Relaxed structures: P4/mbm Mo3B2(201) on I-42d CuAlTe2(110)

2 cells of Mo3B2(201) on 2 of CuAlTe2(110), with [10-2] along [1-10]; the film is strained by −0.5% and −2.1% in the plane and +0.9% along its normal. The learned potential PET-MAD placed the film on the substrate, for up to three pairs of terminations. DFT then relaxed up to 6 Å on each side of the interface, with the rest of the substrate held and the rest of the film rigid, and the same atoms of each slab alone.

The interface (18 Al, 48 B, 18 Cu, 72 Mo and 36 Te atoms), relaxed in r2SCAN+rVV10:
192
Lattice="4.9333 6.9338 0 -9.7455 6.9338 0 0 0 44.8" pbc="T T F"
Te -0.092 2.566 7.006
Te -2.498 9.5 7.006
Te -4.996 6.087 7.348
Te 2.344 6.087 7.348
Cu -0.404 0.307 8.047
Cu -2.81 7.241 8.047
Al 1.873 3.648 8.139
Al -0.533 10.582 8.139
Cu -0.842 3.397 9.3
Cu -3.248 10.33 9.3
Te -3.499 2.682 9.537
Te -1.187 5.999 9.52
Al -6.095 7.007 9.512
Al 1.245 7.007 9.512
Te -5.905 9.616 9.537
Te -3.593 12.933 9.52
Te 0.058 2.599 11.599
Cu -4.847 3.472 11.582
Al -2.417 6.899 11.642
Te -2.348 9.533 11.599
Cu -7.253 10.406 11.582
Al -4.823 13.833 11.642
Te -4.896 6.05 11.671
Te 2.444 6.05 11.671
Te -6.083 9.503 13.721
Te 1.257 9.503 13.721
Al -1.203 3.467 13.759
Te -8.505 6.098 13.796
Te -1.166 6.098 13.796
Cu -6.076 6.934 13.759
Cu 1.264 6.934 13.759
Al -3.609 10.401 13.759
Te -4.836 6.098 15.848
Te 2.504 6.098 15.848
Cu 0 0 15.886
Te -0.007 2.569 15.924
Al -4.873 3.467 15.886
Al 2.467 3.467 15.886
Cu -2.406 6.934 15.886
Te -2.413 9.503 15.924
Cu -1.203 3.467 18.014
Te -1.21 6.036 17.976
Al -6.076 6.934 18.014
Al 1.264 6.934 18.014
Cu -3.609 10.401 18.014
Te -3.616 12.97 17.976
Te -3.633 2.631 18.051
Te -6.039 9.565 18.051
Te 0.08 2.604 20.029
Te -4.84 6.001 20.129
Te 2.455 5.999 20.146
Al 4.922 6.92 20.147
Te -2.422 9.555 20.093
Cu -0.015 10.381 20.102
Al -2.379 6.934 20.164
Cu -7.242 10.374 20.154
Cu -6.111 7.047 22.039
Al -1.35 3.419 22.05
Cu 1.237 6.97 22.165
Te 1.147 9.493 22.204
Te -8.457 6.095 22.298
Te -6.116 9.549 22.274
Al -3.629 10.393 22.302
Te -1.165 6.023 22.359
Te -0.067 2.405 24.149
Te 2.789 6.154 24.082
Te -5.107 5.927 24.179
Te -2.067 9.343 24.158
Cu -2.587 5.394 24.44
Al 2.53 3.563 24.598
Al -4.061 3.357 24.759
Cu -9.101 6.663 24.767
B 1.539 8.745 26.143
B -3.341 12.216 26.103
B 0.366 4.416 26.222
B -4.51 7.865 26.225
Mo -1.259 11.173 26.25
Mo -1.748 3.426 26.262
Mo -6.598 6.874 26.346
Mo 1.292 6.452 26.375
Mo 3.63 7.739 26.392
Mo -3.59 9.906 26.369
Mo -1.266 6.018 26.545
Mo -6.154 9.433 26.596
Mo 0.945 2.267 26.923
B 1.984 4.297 26.922
Mo -3.928 5.744 26.878
B -8.852 6.802 26.892
B -2.891 7.766 26.913
Mo -0.632 8.563 26.918
Mo -5.527 12.014 26.868
B -3.99 3.356 26.983
B -0.931 2.493 28.226
B -5.801 5.955 28.215
B 0.165 6.952 28.306
B -4.713 10.415 28.302
Mo 1.858 8.586 28.391
Mo -3.032 12.03 28.381
Mo 0.078 4.618 28.454
Mo -4.776 8.056 28.494
Mo -2.563 4.232 28.713
Mo 2.341 5.968 28.684
Mo -7.45 7.683 28.719
Mo -2.538 9.437 28.681
Mo -0.342 0.417 28.985
Mo -5.209 3.893 28.967
Mo -2.003 6.817 29.045
Mo -6.858 10.287 29.064
B 0.683 2.487 29.198
B -4.188 5.945 29.195
B -0.362 8.477 29.186
B -5.237 11.94 29.177
B -1.114 5.128 30.422
B 2.714 7.629 30.4
B -5.986 8.587 30.42
B -2.162 11.094 30.394
Mo -1.197 2.771 30.563
Mo -6.071 6.22 30.551
Mo 0.525 6.779 30.572
Mo -4.346 10.241 30.575
Mo 1.052 4.146 30.907
Mo -3.822 7.609 30.928
Mo 1.085 9.362 30.89
Mo -3.786 12.822 30.891
Mo -3.281 4.996 31.234
Mo 3.302 5.535 31.234
Mo -8.154 8.463 31.234
Mo -1.571 9.002 31.234
B -0.603 0.665 31.385
B -5.476 4.132 31.385
B -1.668 6.643 31.383
B -6.54 10.11 31.383
B -2.392 3.306 32.591
B 1.414 5.82 32.59
B -7.265 6.773 32.591
B -3.458 9.287 32.59
Mo -0.779 4.958 32.742
Mo 2.446 7.88 32.741
Mo -5.652 8.425 32.742
Mo -2.427 11.347 32.741
Mo -0.243 2.329 33.072
Mo -5.116 5.796 33.072
Mo -0.213 7.529 33.072
Mo -5.085 10.996 33.072
Mo 2.001 3.713 33.407
Mo -2.872 7.18 33.407
Mo 0.359 10.103 33.407
Mo -4.514 13.57 33.407
B -2.95 4.818 33.572
B 3.026 5.788 33.573
B -7.822 8.284 33.572
B -1.847 9.255 33.573
B 0.111 3.991 34.786
B -4.762 7.458 34.786
B 1.243 8.408 34.787
B -3.63 11.875 34.787
Mo -2.07 3.121 34.938
Mo 1.136 6.062 34.94
Mo -6.942 6.588 34.938
Mo -3.736 9.529 34.94
Mo -1.508 5.712 35.303
Mo 3.4 7.442 35.306
Mo -6.381 9.179 35.303
Mo -1.473 10.909 35.306
Mo 0.716 1.855 35.545
Mo -4.157 5.322 35.545
Mo -0.974 8.279 35.547
Mo -5.846 11.746 35.547
B 1.721 3.967 35.718
B -3.152 7.434 35.718
B 0.694 9.921 35.717
B -4.179 13.388 35.717
Mo -0.109 4.187 37.047
Mo -4.981 7.654 37.047
Mo 1.498 8.265 37.049
Mo -3.374 11.732 37.049
B -1.199 2.163 37.22
B -6.071 5.63 37.22
B -0.06 6.573 37.217
B -4.932 10.04 37.217
Mo -2.815 3.92 37.42
Mo 2.135 5.62 37.418
Mo -7.688 7.387 37.42
Mo -2.737 9.087 37.418
Mo -2.351 6.503 37.6
Mo 4.42 6.907 37.599
Mo -7.224 9.97 37.6
Mo -0.452 10.374 37.599
B 0.446 2.07 37.853
B -4.427 5.537 37.853
B -0.677 8.094 37.851
B -5.55 11.561 37.851

The strained slab of P4/mbm Mo3B2(201) alone (48 B and 72 Mo atoms), relaxed in r2SCAN+rVV10:
120
Lattice="4.9333 6.9338 0 -9.7455 6.9338 0 0 0 25.6" pbc="T T F"
B 0.364 4.373 6.941
B -4.509 7.84 6.941
B 1.523 8.77 6.941
B -3.349 12.237 6.941
Mo -1.718 3.41 7.201
Mo 1.295 6.487 7.201
Mo -6.591 6.877 7.201
Mo -3.578 9.954 7.201
Mo -1.292 5.997 7.332
Mo 3.599 7.738 7.333
Mo -6.165 9.463 7.332
Mo -1.273 11.205 7.333
B -4.012 3.359 7.52
B 1.999 4.304 7.52
B -8.885 6.826 7.521
B -2.874 7.77 7.521
Mo 0.913 2.254 7.727
Mo -3.96 5.721 7.727
Mo -0.659 8.595 7.728
Mo -5.532 12.061 7.728
B -0.925 2.486 9.075
B -5.798 5.953 9.075
B 0.163 6.934 9.075
B -4.71 10.401 9.075
Mo 0.059 4.61 9.264
Mo -4.814 8.077 9.264
Mo 1.847 8.56 9.264
Mo -3.026 12.027 9.264
Mo -2.579 4.196 9.491
Mo 2.321 5.932 9.491
Mo -7.452 7.663 9.491
Mo -2.552 9.399 9.491
Mo -0.342 0.409 9.846
Mo -5.215 3.876 9.846
Mo -1.99 6.804 9.845
Mo -6.863 10.271 9.845
B 0.688 2.48 9.997
B -4.185 5.947 9.997
B -0.372 8.456 9.997
B -5.245 11.923 9.997
B -1.126 5.104 11.216
B 2.702 7.602 11.216
B -5.999 8.571 11.216
B -2.17 11.069 11.216
Mo -1.204 2.754 11.392
Mo -6.077 6.221 11.392
Mo 0.507 6.758 11.391
Mo -4.366 10.225 11.391
Mo 1.042 4.13 11.719
Mo -3.83 7.597 11.72
Mo 1.071 9.331 11.72
Mo -3.802 12.798 11.72
Mo -3.296 4.972 12.047
Mo 3.288 5.51 12.047
Mo -8.168 8.438 12.047
Mo -1.585 8.977 12.047
B -0.617 0.64 12.198
B -5.49 4.107 12.198
B -1.682 6.619 12.197
B -6.555 10.085 12.197
B -2.406 3.282 13.404
B 1.4 5.795 13.403
B -7.279 6.749 13.404
B -3.473 9.262 13.403
Mo -0.794 4.934 13.556
Mo 2.432 7.856 13.555
Mo -5.667 8.401 13.556
Mo -2.441 11.323 13.555
Mo -0.258 2.304 13.886
Mo -5.13 5.771 13.886
Mo -0.227 7.504 13.885
Mo -5.1 10.971 13.885
Mo 1.986 3.689 14.221
Mo -2.886 7.156 14.221
Mo 0.344 10.079 14.221
Mo -4.528 13.546 14.221
B -2.964 4.793 14.385
B 3.012 5.763 14.387
B -7.837 8.26 14.385
B -1.861 9.23 14.387
B 0.097 3.967 15.599
B -4.776 7.434 15.599
B 1.228 8.384 15.601
B -3.645 11.851 15.601
Mo -2.084 3.097 15.752
Mo 1.122 6.038 15.754
Mo -6.957 6.564 15.752
Mo -3.751 9.505 15.754
Mo -1.522 5.688 16.117
Mo 3.386 7.418 16.12
Mo -6.395 9.155 16.117
Mo -1.487 10.885 16.12
Mo 0.701 1.831 16.359
Mo -4.171 5.297 16.359
Mo -0.988 8.255 16.36
Mo -5.861 11.722 16.36
B 1.706 3.943 16.531
B -3.167 7.41 16.531
B 0.679 9.897 16.53
B -4.194 13.364 16.53
Mo -0.123 4.163 17.86
Mo -4.996 7.63 17.86
Mo 1.484 8.241 17.862
Mo -3.389 11.707 17.862
B -1.213 2.138 18.033
B -6.086 5.605 18.033
B -0.074 6.548 18.03
B -4.947 10.015 18.03
Mo -2.83 3.896 18.234
Mo 2.121 5.596 18.232
Mo -7.702 7.362 18.234
Mo -2.752 9.063 18.232
Mo -2.366 6.479 18.414
Mo 4.406 6.882 18.412
Mo -7.238 9.945 18.414
Mo -0.467 10.349 18.412
B 0.431 2.046 18.666
B -4.442 5.513 18.666
B -0.692 8.07 18.664
B -5.565 11.537 18.664
